Relaxed structures from a DFT study of these cases:
- an In vacancy near the interface of amorphous HfO2 on amorphous In3GaZn2O8
- an In vacancy with added H near the interface of amorphous HfO2 on amorphous In3GaZn2O8

They can include metastable forms and reference structures, such as a clean host or a free molecule. Learned potentials proposed many of the starting structures, and made any amorphous part.

A periodic cell (Ga10HHf40In29O160Zn20), relaxed in r2SCAN:
260
Lattice="11 0 0 0 11 0 0 0 26.6804" pbc="T T T"
O 4.335 5.741 0.329
In 1.711 9.247 0.257
O 5.05 0.019 0.512
Ga 0.826 4.084 0.743
O 3.46 8.258 0.72
O 10.492 5.392 0.919
In 9.614 1.835 0.957
Zn 5.042 1.882 1.084
O 0.389 7.787 1.131
O 6.991 5.292 1.422
Zn 6.885 7.376 1.41
O 7.393 9.657 1.47
O 8.831 7.337 1.581
In 9.577 9.394 1.786
O 0.557 2.614 1.911
In 4.852 9.503 1.945
O 0.661 10.233 1.873
In 1.865 0.964 1.952
O 1.925 5.053 1.983
In 3.637 6.506 2.109
Zn 7.186 0.425 2.25
In 8.862 5.257 2.345
O 3.545 2.171 2.411
Zn 5.903 4.117 2.446
Ga 0.71 6.451 2.408
O 9.194 0.414 2.489
O 6.401 2.274 2.518
O 9.112 3.194 2.786
O 5.372 7.605 2.751
O 3.103 10.415 2.891
Zn 3.002 3.8 3.308
O 2.09 7.347 3.291
O 4.582 5.017 3.465
O 5.761 10.708 3.531
In 1.488 9.264 3.648
O 10.481 5.919 3.669
Zn 4.211 0.848 3.813
O 10.218 9.09 3.868
Zn 7.71 2.408 3.988
In 10.962 3.387 3.991
O 7.859 5.614 4.244
O 0.64 1.29 4.258
In 9.905 0.123 4.521
In 5.75 6.572 4.654
In 9.213 7.377 4.669
O 1.819 3.967 4.79
O 7.253 8.088 4.897
O 7.966 0.678 4.991
In 6.599 9.941 5.324
O 3.449 1.377 5.452
O 3.813 6.92 5.629
O 7.02 3.079 5.708
O 9.767 3.663 5.662
O 1.804 9.383 5.684
Ga 8.066 4.636 5.858
In 1.488 1.173 6.216
In 2.578 5.29 6.218
O 4.68 9.733 6.279
O 6.282 5.485 6.369
Ga 3.291 8.493 6.421
O 10.612 0.056 6.518
O 9.895 7.957 6.536
Ga 4.192 0.43 6.856
Zn 5.45 3.568 6.862
In 7.568 1.406 7.021
Zn 0.327 9.185 6.971
O 7.332 10.342 7.251
O 5.495 1.566 7.434
O 8.779 5.342 7.442
O 3.788 4.226 7.47
O 0.961 5.593 7.45
In 10.542 4.005 7.688
O 2.684 0.32 7.883
O 0.819 2.285 7.919
Ga 9.131 7.084 7.925
O 9.03 2.331 8.111
O 2.663 8.129 8.101
Zn 6.383 6.031 8.172
In 10.29 0.605 8.564
O 7.507 7.566 8.705
O 6.298 4.04 8.755
O 0.437 9.805 8.84
Zn 1.471 6.751 9.012
In 6.957 9.638 9.149
Zn 2.127 1.939 9.332
O 10.395 7.043 9.273
Zn 5.312 1.226 9.447
In 2.595 9.726 9.491
In 4.234 4.539 9.558
O 7.194 1.168 9.692
O 5.294 6.353 9.699
O 8.998 10.048 9.729
O 4.796 10.294 9.708
In 7.956 3.371 9.764
O 9.968 4.277 9.792
O 3.967 2.471 9.88
O 2.437 5.48 10.06
Ga 10.471 8.827 10.234
O 10.393 1.21 10.532
O 1.357 8.094 10.585
O 2.296 0.44 10.691
Ga 9.724 5.955 10.788
In 6.766 7.025 11.057
In 8.472 0.572 11.238
O 1.623 2.916 11.177
O 7.939 5.301 11.188
O 6.559 9.082 11.197
O 9.143 7.707 11.305
In 10.569 3.068 11.559
Ga 5.024 10.047 11.677
Zn 0.775 0.44 11.844
O 8.45 2.705 11.755
In 3.585 1.942 11.928
In 2.028 4.845 11.971
O 10.886 9.704 12.047
O 4.024 4.088 12.087
O 10.853 5.249 12.143
O 3.323 9.466 12.204
O 5.415 0.853 12.258
O 5.384 6.752 12.675
H 3.575 6.902 12.709
In 1.515 8.399 12.691
Zn 8.017 4.238 12.906
O 10.818 1.555 13.142
In 9.225 8.79 13.089
O 8.147 10.705 13.053
O 2.736 6.622 13.162
Ga 4.97 5.076 13.284
O 2.597 1.058 13.547
O 6.37 4.03 13.805
O 10.861 7.486 13.766
O 5.354 9.831 13.771
O 1.279 4.003 13.894
Zn 5.957 8.008 14.049
O 7.829 7.736 14.106
Hf 6.402 0.439 14.227
Zn 3.369 10.307 14.161
O 9.184 4.626 14.398
Hf 10.981 5.598 14.363
Zn 9.799 0.752 14.646
Hf 1.225 2.108 14.649
O 2.225 8.694 14.787
O 4.322 5.292 15.044
O 5.197 1.921 15.12
O 8.119 0.48 15.397
O 0.5 10.984 15.357
Hf 3.192 7.021 15.505
O 10.448 2.487 15.611
Zn 8.305 6.712 15.589
O 4.968 7.975 15.731
Hf 5.804 3.894 15.788
O 1.501 5.926 15.825
O 2.453 2.376 16.223
O 3.161 10.707 16.195
O 5.936 10.8 16.235
O 10.018 5.963 16.251
O 7.483 2.815 16.399
Hf 9.245 3.883 16.43
O 6.964 5.45 16.386
Hf 1.394 9.772 16.601
Hf 4.352 1.175 16.851
O 7.672 7.951 17.065
Hf 5.858 8.969 17.241
Hf 7.798 0.921 17.322
O 4.632 3.414 17.361
O 2.589 7.785 17.375
O 10.853 8.293 17.361
O 0.159 4.118 17.582
O 9.502 10.686 17.648
Hf 0.657 6.402 17.655
Hf 2.053 3.318 17.913
O 9.28 2.091 18.219
O 8.649 4.665 18.221
O 5.961 1.288 18.338
Hf 9.089 8.81 18.328
Hf 7.089 6.038 18.354
O 1.329 10.691 18.443
O 5.351 7.417 18.472
O 4.502 9.936 18.532
O 7.264 10.037 18.562
O 3.375 1.867 18.672
O 2.197 5.185 18.725
O 0.916 2.152 19.126
Hf 10.519 0.569 19.206
O 5.997 4.816 19.338
Hf 5.243 3.002 19.442
Hf 10.071 3.682 19.427
Hf 3.612 8.162 19.368
O 10.693 5.875 19.504
O 8.372 7.197 19.494
O 1.492 7.728 19.767
O 10.038 9.495 19.992
Hf 2.521 0.667 20.086
Hf 5.935 10.735 20.059
O 6.834 2.441 20.512
Hf 1.537 5.787 20.642
O 4.528 1.056 20.739
O 9.841 1.939 20.689
O 8.732 4.498 20.736
O 3.637 6.594 20.659
O 2.738 9.705 20.74
O 5.119 9.076 20.936
O 0.656 0.185 20.994
O 0.495 3.998 21.042
O 4.283 3.702 21.134
Hf 9.303 6.348 21.143
Hf 0.715 9.079 21.2
O 7.36 10.702 21.415
O 2.305 1.928 21.713
O 0.102 6.98 21.895
Hf 7.495 3.488 21.995
Hf 0.324 2.144 22.07
O 8.035 7.615 22.094
Hf 4.4 5.5 22.213
O 6.413 5.208 22.379
O 2.265 5.644 22.538
Hf 4.149 2.159 22.649
Hf 3.918 9.141 22.592
Hf 8.211 9.529 22.668
O 1.97 8.565 22.83
O 10.225 9.406 22.799
O 4.188 0.042 23.118
O 8.853 5.368 23.088
O 6.189 2.367 23.257
O 8.9 2.607 23.274
O 4.809 7.369 23.281
O 4.035 4.06 23.623
O 0.605 0.672 23.721
O 0.436 3.252 23.809
Hf 7.253 6.591 23.8
Hf 1.344 6.869 23.825
O 7.268 8.652 24.265
O 8.613 10.917 24.262
Hf 9.726 4.202 24.537
O 3.21 1.849 24.561
Hf 7.523 1.706 24.675
Hf 10.507 10.253 24.691
O 6.129 0.191 24.921
O 10.926 5.908 24.911
O 3.747 9.203 24.86
O 5.752 5.789 25
O 2.796 6.302 25.053
O 0.576 8.503 25.24
Hf 4.12 0.126 25.258
Hf 1.167 1.901 25.262
O 8.046 3.508 25.489
O 8.392 6.275 25.496
Hf 3.856 4.312 25.594
Hf 4.479 7.378 25.587
Hf 7.275 9.891 26.069
O 10.831 0.58 26.196
O 10.595 3.13 26.197
O 9.282 9.152 26.221
O 2.166 3.508 26.289
Zn 6.759 4.682 26.297
O 5.29 3.147 26.354
Hf 10.019 7.111 26.358
O 2.37 0.31 26.497
O 7.919 0.965 26.646
O 6.03 8.292 26.555

A periodic cell (Ga10HHf40In29O160Zn20, charge +1, net moment 1 μB), relaxed in r2SCAN:
260
Lattice="11 0 0 0 11 0 0 0 26.6804" pbc="T T T"
O 4.329 5.755 0.331
In 1.705 9.258 0.263
O 5.06 0.013 0.506
Ga 0.816 4.093 0.741
O 3.455 8.268 0.721
O 10.483 5.4 0.912
In 9.607 1.84 0.954
Zn 5.043 1.875 1.086
O 0.381 7.795 1.131
O 6.988 5.295 1.415
Zn 6.878 7.376 1.41
O 7.386 9.669 1.478
O 8.824 7.345 1.582
In 9.574 9.396 1.787
O 0.555 2.619 1.906
O 0.656 10.238 1.878
In 1.859 0.969 1.959
O 1.919 5.064 1.978
In 4.848 9.508 1.951
In 3.63 6.514 2.115
Zn 7.182 0.419 2.288
In 8.858 5.259 2.338
O 3.548 2.162 2.42
Zn 5.899 4.112 2.43
Ga 0.703 6.458 2.409
O 9.193 0.416 2.481
O 6.403 2.269 2.51
O 9.113 3.195 2.773
O 5.368 7.609 2.752
O 3.097 10.416 2.896
Zn 2.999 3.806 3.287
O 2.082 7.354 3.296
O 4.582 5.013 3.453
O 5.745 10.705 3.55
O 10.476 5.917 3.666
In 1.485 9.269 3.655
Zn 4.195 0.847 3.83
O 10.22 9.086 3.873
Zn 7.717 2.417 3.974
In 10.96 3.385 3.985
O 7.854 5.609 4.237
O 0.644 1.28 4.253
In 9.903 0.123 4.505
In 5.75 6.56 4.647
In 9.207 7.372 4.665
O 1.821 3.945 4.773
O 7.249 8.08 4.901
O 7.962 0.668 4.967
In 6.595 9.93 5.33
O 3.443 1.339 5.49
O 9.743 3.642 5.647
O 3.805 6.894 5.613
O 7.003 3.07 5.686
O 1.82 9.398 5.701
Ga 8.052 4.627 5.846
In 1.484 1.134 6.213
In 2.558 5.267 6.209
O 4.689 9.717 6.322
O 6.278 5.476 6.361
Ga 3.303 8.467 6.409
O 10.607 0.035 6.504
O 9.891 7.928 6.542
Zn 5.42 3.555 6.809
Ga 4.196 0.412 6.896
In 7.575 1.404 6.977
Zn 0.315 9.16 6.95
O 7.367 10.336 7.247
O 5.512 1.553 7.442
O 0.941 5.543 7.426
O 3.761 4.172 7.463
O 8.75 5.31 7.46
In 10.538 3.98 7.659
O 0.809 2.248 7.913
Ga 9.155 7.045 7.935
O 2.704 0.34 7.972
O 9.024 2.308 8.103
O 2.713 8.078 8.096
Zn 6.449 5.984 8.162
In 10.274 0.572 8.543
O 7.523 7.531 8.728
O 6.295 4.047 8.784
O 0.455 9.79 8.819
Zn 1.51 6.7 8.982
In 6.984 9.602 9.126
Zn 2.171 1.996 9.275
O 10.409 7.003 9.289
Zn 5.349 1.184 9.428
In 4.22 4.473 9.527
In 2.601 9.665 9.461
O 7.22 1.164 9.726
O 5.383 6.255 9.729
O 9.02 10.004 9.734
O 4.838 10.256 9.706
In 7.975 3.321 9.776
O 9.989 4.227 9.788
O 3.99 2.406 9.895
O 2.529 5.502 10.095
Ga 10.509 8.786 10.222
O 10.425 1.162 10.517
O 1.361 8.128 10.604
Ga 9.755 5.9 10.779
O 2.418 0.243 10.905
O 1.67 2.824 11.149
In 6.877 7.026 11.095
In 8.493 0.511 11.245
O 7.965 5.237 11.203
O 6.62 9.088 11.21
O 9.128 7.642 11.312
In 10.606 3.024 11.534
Ga 5.099 10.077 11.658
Zn 0.738 0.378 11.809
O 8.493 2.645 11.766
In 3.643 1.941 11.952
In 2.053 4.799 11.957
O 4.05 4.063 12.115
O 10.886 5.191 12.14
O 3.321 9.574 12.148
O 10.832 9.677 12.088
O 5.482 0.87 12.27
O 5.383 6.767 12.631
H 3.581 6.877 12.691
In 1.476 8.372 12.678
Zn 8.041 4.155 12.914
O 10.86 1.547 13.142
In 9.215 8.729 13.085
O 8.212 10.702 13.11
O 2.74 6.629 13.157
Ga 5.002 5.094 13.272
O 2.719 1.079 13.612
O 5.352 9.829 13.74
O 6.399 4.062 13.831
O 10.847 7.412 13.763
O 1.317 3.949 13.895
Zn 5.936 7.998 14.044
O 7.801 7.673 14.072
Hf 6.393 0.458 14.241
Zn 3.405 10.297 14.204
O 9.268 4.42 14.409
Hf 0.002 5.527 14.37
Zn 9.757 0.645 14.508
Hf 1.289 2.03 14.612
O 2.208 8.727 14.732
O 4.34 5.335 15.033
O 5.196 1.949 15.133
O 0.48 0.06 15.385
O 8.105 0.574 15.399
Hf 3.166 7.043 15.475
O 10.372 2.529 15.558
Zn 8.316 6.791 15.621
O 4.937 8.003 15.72
Hf 5.777 3.92 15.802
O 1.498 5.92 15.82
O 2.411 2.363 16.243
O 9.987 5.966 16.218
O 3.144 10.708 16.21
O 5.918 10.81 16.218
O 7.04 5.429 16.387
O 7.42 2.843 16.47
Hf 9.149 3.945 16.519
Hf 1.38 9.783 16.633
Hf 4.33 1.193 16.864
O 7.644 7.983 17.065
Hf 5.823 8.996 17.241
Hf 7.78 0.95 17.327
O 2.529 7.84 17.329
O 4.568 3.451 17.355
O 10.813 8.315 17.353
O 0.145 4.136 17.56
Hf 0.646 6.429 17.652
O 9.476 10.722 17.662
Hf 2.06 3.354 17.912
O 9.316 2.157 18.136
O 5.934 1.305 18.331
O 8.641 4.73 18.282
Hf 7.06 6.087 18.362
Hf 9.063 8.844 18.35
O 1.316 10.709 18.438
O 5.321 7.435 18.458
O 4.481 9.961 18.524
O 7.236 10.058 18.556
O 3.367 1.885 18.678
O 2.181 5.232 18.709
O 0.92 2.181 19.118
Hf 10.52 0.601 19.201
O 5.977 4.838 19.31
Hf 5.23 3.024 19.45
Hf 10.095 3.718 19.444
Hf 3.601 8.194 19.399
O 10.692 5.902 19.497
O 8.348 7.228 19.502
O 1.492 7.761 19.76
O 10.032 9.524 19.988
Hf 2.513 0.704 20.107
Hf 5.913 10.749 20.064
O 6.836 2.471 20.49
Hf 1.534 5.818 20.647
O 4.52 1.08 20.744
O 9.831 1.966 20.654
O 3.628 6.61 20.66
O 2.72 9.74 20.748
O 8.751 4.511 20.756
O 5.086 9.082 20.917
O 0.638 0.214 20.99
O 0.503 4.016 21.037
O 4.279 3.722 21.136
Hf 9.291 6.371 21.157
Hf 0.703 9.105 21.21
O 7.336 10.709 21.413
O 2.289 1.952 21.727
O 0.097 7.002 21.884
Hf 7.488 3.508 21.994
Hf 0.3 2.16 22.083
O 8.022 7.635 22.095
Hf 4.393 5.52 22.23
O 6.408 5.227 22.372
O 2.256 5.665 22.54
Hf 3.905 9.157 22.608
Hf 4.143 2.179 22.662
Hf 8.201 9.547 22.674
O 1.962 8.583 22.83
O 10.218 9.419 22.794
O 4.181 0.058 23.118
O 8.848 5.395 23.091
O 6.187 2.379 23.243
O 8.912 2.622 23.251
O 4.806 7.388 23.276
O 4.029 4.075 23.628
O 0.591 0.691 23.717
O 0.439 3.271 23.807
Hf 7.245 6.61 23.809
Hf 1.339 6.886 23.837
O 7.262 8.671 24.268
O 8.614 10.935 24.251
Hf 9.724 4.217 24.534
O 3.208 1.861 24.565
Hf 7.525 1.712 24.665
Hf 10.501 10.265 24.697
O 6.125 0.209 24.913
O 10.918 5.922 24.91
O 3.743 9.215 24.856
O 5.741 5.8 24.996
O 2.791 6.317 25.054
O 0.571 8.516 25.241
Hf 4.117 0.138 25.262
Hf 1.164 1.912 25.265
O 8.033 3.524 25.46
O 8.381 6.288 25.5
Hf 3.85 4.324 25.604
Hf 4.474 7.392 25.598
Hf 7.262 9.911 26.081
O 10.834 0.586 26.197
O 10.584 3.136 26.19
O 9.272 9.166 26.221
O 2.156 3.52 26.287
Zn 6.753 4.689 26.291
O 5.279 3.159 26.367
Hf 10.008 7.122 26.36
O 2.371 0.32 26.501
O 7.921 0.979 26.628
O 6.029 8.299 26.556

A periodic cell (Ga10HHf40In29O160Zn20, charge -1, net moment 1 μB), relaxed in r2SCAN:
260
Lattice="11 0 0 0 11 0 0 0 26.6804" pbc="T T T"
O 4.337 5.741 0.324
In 1.711 9.251 0.256
O 5.051 0.018 0.509
Ga 0.824 4.085 0.74
O 3.458 8.258 0.715
O 10.489 5.391 0.911
In 9.609 1.838 0.955
Zn 5.043 1.881 1.086
O 0.388 7.786 1.125
O 6.991 5.291 1.417
Zn 6.882 7.375 1.409
O 7.393 9.658 1.467
O 8.829 7.336 1.569
In 9.575 9.39 1.785
O 0.556 2.616 1.907
In 4.848 9.504 1.944
O 0.659 10.229 1.87
In 1.856 0.964 1.972
O 1.925 5.056 1.973
In 3.636 6.504 2.103
Zn 7.187 0.421 2.264
In 8.863 5.258 2.341
O 3.545 2.167 2.41
Ga 0.71 6.451 2.404
O 9.195 0.411 2.483
O 6.406 2.274 2.512
Zn 5.913 4.118 2.456
O 5.367 7.604 2.743
O 9.112 3.191 2.77
O 3.099 10.411 2.892
Zn 3.007 3.798 3.307
O 2.09 7.349 3.28
O 4.582 5.017 3.456
O 5.758 10.706 3.527
In 1.483 9.26 3.649
O 10.479 5.924 3.662
Zn 4.21 0.843 3.82
O 10.214 9.083 3.862
Zn 7.719 2.414 3.989
In 10.961 3.38 3.993
O 0.65 1.275 4.243
O 7.854 5.613 4.229
In 9.902 0.119 4.515
In 5.739 6.581 4.657
In 9.207 7.37 4.674
O 1.815 3.974 4.772
O 7.251 8.097 4.863
O 7.961 0.674 4.981
In 6.601 9.941 5.328
O 3.453 1.378 5.454
O 9.744 3.653 5.64
O 3.798 6.923 5.62
O 7 3.077 5.692
O 1.794 9.375 5.682
Ga 8.045 4.636 5.851
In 1.489 1.143 6.217
In 2.552 5.294 6.224
O 4.68 9.734 6.26
O 6.287 5.503 6.353
Ga 3.289 8.497 6.427
O 10.601 0.048 6.499
O 9.872 7.954 6.539
Zn 5.422 3.561 6.836
Ga 4.193 0.426 6.865
In 7.554 1.408 7.014
Zn 0.314 9.174 6.968
O 7.334 10.338 7.255
O 5.492 1.56 7.442
O 8.768 5.335 7.435
O 0.935 5.575 7.438
O 3.775 4.229 7.462
In 10.537 3.999 7.674
O 2.677 0.291 7.864
O 0.805 2.268 7.899
Ga 9.127 7.073 7.936
O 9.019 2.335 8.089
O 2.682 8.138 8.106
Zn 6.406 6.001 8.167
In 10.27 0.6 8.55
O 7.488 7.55 8.704
O 6.296 4.065 8.761
O 0.408 9.805 8.818
Zn 1.496 6.756 8.994
In 6.942 9.615 9.149
Zn 2.1 1.927 9.329
O 10.376 7.035 9.287
Zn 5.313 1.192 9.461
In 4.213 4.479 9.549
In 2.563 9.722 9.515
O 7.196 1.213 9.706
O 5.339 6.286 9.728
O 8.977 10.033 9.735
O 4.796 10.272 9.702
In 7.966 3.356 9.775
O 9.972 4.263 9.786
O 3.961 2.437 9.865
O 2.56 5.591 10.097
Ga 10.474 8.82 10.243
O 10.372 1.218 10.508
O 1.325 8.148 10.601
O 2.266 0.442 10.68
Ga 9.731 5.943 10.782
In 6.834 7.036 11.103
In 8.472 0.562 11.236
O 1.629 2.967 11.155
O 7.941 5.27 11.174
O 6.548 9.078 11.202
O 9.098 7.68 11.327
In 10.587 3.06 11.558
Ga 5.004 10.028 11.684
Zn 0.739 0.409 11.812
O 8.467 2.697 11.774
In 3.544 1.916 11.909
In 2.047 4.869 11.957
O 4.032 4.065 12.085
O 10.862 5.255 12.14
O 10.818 9.71 12.069
O 5.394 0.838 12.253
O 3.346 9.422 12.257
O 5.409 6.74 12.671
H 3.559 6.934 12.72
In 1.506 8.422 12.683
Zn 8.028 4.224 12.91
O 10.851 1.562 13.134
In 9.209 8.793 13.102
O 8.121 10.715 13.05
O 2.737 6.633 13.184
Ga 4.973 5.066 13.27
O 2.632 1.075 13.587
O 6.381 4.034 13.81
O 10.864 7.49 13.772
O 5.383 9.832 13.806
O 1.296 4.024 13.896
O 7.823 7.731 14.116
Zn 5.946 7.999 14.053
Hf 6.411 0.441 14.209
Zn 3.381 10.302 14.152
O 9.184 4.645 14.402
Hf 10.989 5.603 14.357
Zn 9.815 0.775 14.638
Hf 1.234 2.131 14.635
O 2.209 8.693 14.817
O 4.327 5.292 15.037
O 5.208 1.931 15.131
O 8.133 0.498 15.39
O 0.502 10.992 15.368
Hf 3.191 7.019 15.5
O 10.469 2.505 15.62
Zn 8.309 6.701 15.589
O 4.965 7.972 15.745
Hf 5.807 3.899 15.785
O 1.507 5.923 15.837
O 2.462 2.381 16.231
O 3.176 10.705 16.208
O 10.027 5.964 16.257
O 5.959 10.813 16.254
O 7.493 2.828 16.406
Hf 9.264 3.881 16.425
O 6.953 5.463 16.395
Hf 1.401 9.778 16.587
Hf 4.357 1.184 16.845
O 7.677 7.957 17.067
Hf 5.864 8.976 17.24
Hf 7.799 0.925 17.31
O 4.638 3.429 17.37
O 2.601 7.77 17.394
O 10.859 8.294 17.367
O 0.165 4.128 17.602
O 9.503 10.687 17.648
Hf 0.661 6.404 17.657
Hf 2.056 3.32 17.914
O 9.284 2.09 18.229
O 8.652 4.667 18.223
O 5.964 1.297 18.343
Hf 9.094 8.812 18.326
Hf 7.093 6.038 18.356
O 5.36 7.424 18.481
O 4.508 9.935 18.545
O 1.334 10.69 18.453
O 7.269 10.039 18.571
O 3.38 1.874 18.677
O 2.204 5.186 18.738
O 0.92 2.151 19.13
Hf 10.522 0.569 19.204
Hf 5.245 3.008 19.439
Hf 10.07 3.681 19.426
O 6.004 4.822 19.354
Hf 3.612 8.16 19.354
O 10.695 5.88 19.515
O 8.377 7.2 19.496
O 1.489 7.728 19.774
O 10.039 9.497 19.995
Hf 2.524 0.664 20.078
Hf 5.944 10.743 20.06
O 6.833 2.442 20.517
Hf 1.538 5.787 20.642
O 4.531 1.06 20.741
O 9.844 1.937 20.695
O 8.735 4.499 20.741
O 3.639 6.604 20.664
O 2.746 9.702 20.741
O 0.662 0.185 20.997
O 0.496 3.998 21.047
O 5.138 9.09 20.953
O 4.282 3.706 21.134
Hf 9.306 6.349 21.14
Hf 0.718 9.081 21.197
O 7.371 10.717 21.418
O 2.308 1.929 21.71
O 0.101 6.982 21.904
Hf 7.494 3.491 21.994
Hf 0.329 2.145 22.066
O 8.036 7.617 22.093
Hf 4.401 5.502 22.208
O 6.412 5.211 22.379
O 2.267 5.645 22.539
Hf 4.148 2.16 22.645
Hf 3.923 9.144 22.586
Hf 8.212 9.531 22.664
O 1.972 8.568 22.83
O 10.225 9.408 22.8
O 4.185 0.045 23.119
O 8.852 5.369 23.09
O 6.187 2.371 23.259
O 8.896 2.61 23.276
O 4.81 7.37 23.284
O 4.035 4.062 23.621
O 0.607 0.671 23.723
O 0.434 3.25 23.809
Hf 7.253 6.594 23.798
Hf 1.343 6.873 23.82
O 7.267 8.656 24.263
O 8.612 10.919 24.26
Hf 9.726 4.203 24.535
O 3.209 1.851 24.56
Hf 7.522 1.707 24.673
Hf 10.505 10.255 24.69
O 6.127 0.193 24.918
O 10.926 5.908 24.908
O 3.747 9.206 24.86
O 5.754 5.788 24.997
O 2.795 6.303 25.052
O 0.575 8.505 25.239
Hf 4.118 0.129 25.257
Hf 1.167 1.899 25.264
O 8.046 3.509 25.491
O 8.391 6.278 25.493
Hf 3.855 4.312 25.591
Hf 4.478 7.379 25.581
Hf 7.272 9.894 26.068
O 10.828 0.58 26.196
O 10.594 3.129 26.195
O 9.28 9.153 26.218
O 5.287 3.143 26.349
O 2.163 3.511 26.284
Zn 6.753 4.679 26.296
Hf 10.018 7.112 26.354
O 2.369 0.312 26.498
O 7.918 0.966 26.641
O 6.03 8.292 26.552
